Relaxed structures from a DFT study of a free-standing (001) film of 6 cation layers cut from tetragonal (P42/nmc) ZrO2; indexed on a 3.6 × 3.6 × 5.2 Å cell, with 1 HF taken up on each face per 26 Å² cell

They can include metastable forms, forms that only their symmetry keeps from distorting, and reference structures, such as a clean host or a free molecule. Many lattices were held, and may come from another functional. Learned potentials proposed many of the starting structures, and made any amorphous part.

A film (2 F, 2 H, 24 O and 12 Zr atoms), relaxed in r2SCAN+rVV10:
40
Lattice="5.0837 0 0 0 5.0837 0 0 0 29.7" pbc="T T F"
H 0.427 0.323 7.005
F 3.596 1.622 6.984
O 4.225 4.178 7.178
O 1.105 0.965 7.323
Zr 5.072 2.678 8.114
Zr 2.85 0.11 8.266
O 1.75 3.446 8.729
O 4.131 1.374 9.437
O 4.063 3.916 9.729
O 1.699 0.906 10.05
Zr 2.704 2.65 10.677
Zr 0.033 0.167 10.996
O 1.066 3.458 11.536
O 3.744 1.437 12.032
O 3.77 3.977 12.337
O 1.075 0.945 12.713
Zr 0.042 2.71 13.335
Zr 2.726 0.177 13.635
O 1.674 3.531 14.247
O 4.08 1.43 14.644
O 4.106 3.964 14.964
O 1.619 1.051 15.337
Zr 2.761 2.686 15.973
Zr 0.049 0.156 16.28
O 1.408 3.815 17.002
O 3.645 1.25 17.235
O 3.915 3.785 17.6
O 0.97 1.109 18.029
Zr 2.463 4.905 18.624
Zr 4.794 2.406 18.935
O 1.033 3.85 19.75
O 3.266 1.344 19.775
O 3.564 3.828 20.192
O 0.618 1.528 20.879
Zr 2.301 2.628 21.388
Zr 4.829 4.885 21.456
O 3.19 0.919 22.391
O 1.256 4.039 22.37
H 2.556 0.245 22.716
F 3.8 3.432 22.657

A film (2 F, 2 H, 24 O and 12 Zr atoms), relaxed in r2SCAN+rVV10:
40
Lattice="5.0837 0 0 0 5.0837 0 0 0 29.6" pbc="T T F"
F 4.032 0.972 6.998
H 2.118 2.273 7.023
O 3.403 3.498 7.181
O 1.442 1.633 7.345
Zr 2.558 4.996 8.123
Zr 4.775 2.485 8.278
O 0.789 4.241 8.732
O 3.496 1.216 9.453
O 3.564 3.757 9.722
O 0.837 1.708 10.076
Zr 4.925 5.024 10.679
Zr 2.516 2.432 11.006
O 1.51 4.257 11.517
O 3.904 1.163 12.054
O 3.882 3.707 12.307
O 1.505 1.702 12.757
Zr 2.528 4.97 13.323
Zr 4.897 2.431 13.64
O 0.831 4.246 14.186
O 3.527 1.165 14.678
O 3.527 3.707 14.922
O 0.832 1.704 15.414
Zr 4.898 4.973 15.961
Zr 2.528 2.428 16.277
O 1.507 4.245 16.844
O 3.884 1.166 17.294
O 3.905 3.705 17.546
O 1.512 1.716 18.083
Zr 2.518 4.974 18.595
Zr 4.927 2.482 18.921
O 0.84 4.25 19.525
O 3.567 1.216 19.878
O 3.499 3.758 20.147
O 0.792 1.7 20.868
Zr 4.779 5.028 21.322
Zr 2.562 2.454 21.477
O 1.445 4.176 22.255
O 3.407 0.957 22.419
F 4.036 3.514 22.602
H 2.122 4.815 22.577

A film (2 F, 2 H, 24 O and 12 Zr atoms), relaxed in r2SCAN+rVV10:
40
Lattice="5.0837 0 0 0 5.0837 0 0 0 29.7" pbc="T T F"
H 4.792 4.838 6.977
F 1.537 3.54 7.092
O 4.089 4.191 7.212
O 0.906 1.044 7.526
Zr 2.463 5.079 8.231
Zr 0.099 2.646 8.402
O 3.39 1.691 8.851
O 1.302 4.033 9.564
O 3.849 4.006 9.826
O 0.852 1.612 10.178
Zr 2.613 2.666 10.794
Zr 0.071 5.026 11.11
O 3.359 0.982 11.634
O 1.353 3.658 12.159
O 3.892 3.684 12.42
O 0.815 0.974 12.869
Zr 2.626 5.047 13.434
Zr 0.089 2.663 13.754
O 3.356 1.652 14.302
O 1.353 4.037 14.789
O 3.895 4.04 15.037
O 0.815 1.651 15.528
Zr 2.629 2.674 16.076
Zr 0.088 5.039 16.391
O 3.358 0.981 16.96
O 1.352 3.688 17.408
O 3.896 3.666 17.665
O 0.803 0.976 18.2
Zr 2.628 5.055 18.712
Zr 0.037 2.644 19.039
O 3.353 1.648 19.644
O 1.304 4.004 19.996
O 3.845 4.073 20.267
O 0.82 1.695 20.987
Zr 2.576 2.793 21.442
Zr 0.065 5.01 21.598
O 3.429 1.045 22.377
O 1.562 4.165 22.539
H 2.789 0.368 22.7
F 4.088 3.538 22.723

A film (2 F, 2 H, 24 O and 12 Zr atoms), relaxed in r2SCAN+rVV10:
40
Lattice="5.0837 0 0 0 5.0837 0 0 0 29.9" pbc="T T F"
H 2.81 2.952 7.014
F 4.107 1.122 7.132
O 3.457 3.655 7.249
O 1.52 1.754 7.565
Zr 2.569 0.195 8.269
Zr 5.001 2.559 8.442
O 0.872 4.353 8.89
O 3.613 1.356 9.603
O 3.641 3.892 9.864
O 0.951 1.805 10.216
Zr 4.982 0.043 10.832
Zr 2.62 2.587 11.148
O 1.581 4.381 11.673
O 3.989 1.304 12.198
O 3.964 3.849 12.458
O 1.59 1.84 12.906
Zr 2.602 0.031 13.473
Zr 4.982 2.565 13.79
O 0.914 4.381 14.34
O 3.611 1.302 14.827
O 3.611 3.844 15.073
O 0.914 1.839 15.56
Zr 4.983 0.023 16.111
Zr 2.602 2.573 16.428
O 1.591 4.382 16.995
O 3.965 1.307 17.443
O 3.99 3.846 17.702
O 1.583 1.839 18.227
Zr 2.622 0.045 18.752
Zr 4.983 2.586 19.068
O 0.953 4.347 19.684
O 3.643 1.351 20.037
O 3.616 3.898 20.298
O 0.875 1.811 21.011
Zr 5.004 0.017 21.459
Zr 2.572 2.737 21.631
O 1.523 4.296 22.335
O 3.46 1.112 22.651
F 4.111 3.663 22.768
H 2.813 0.409 22.886
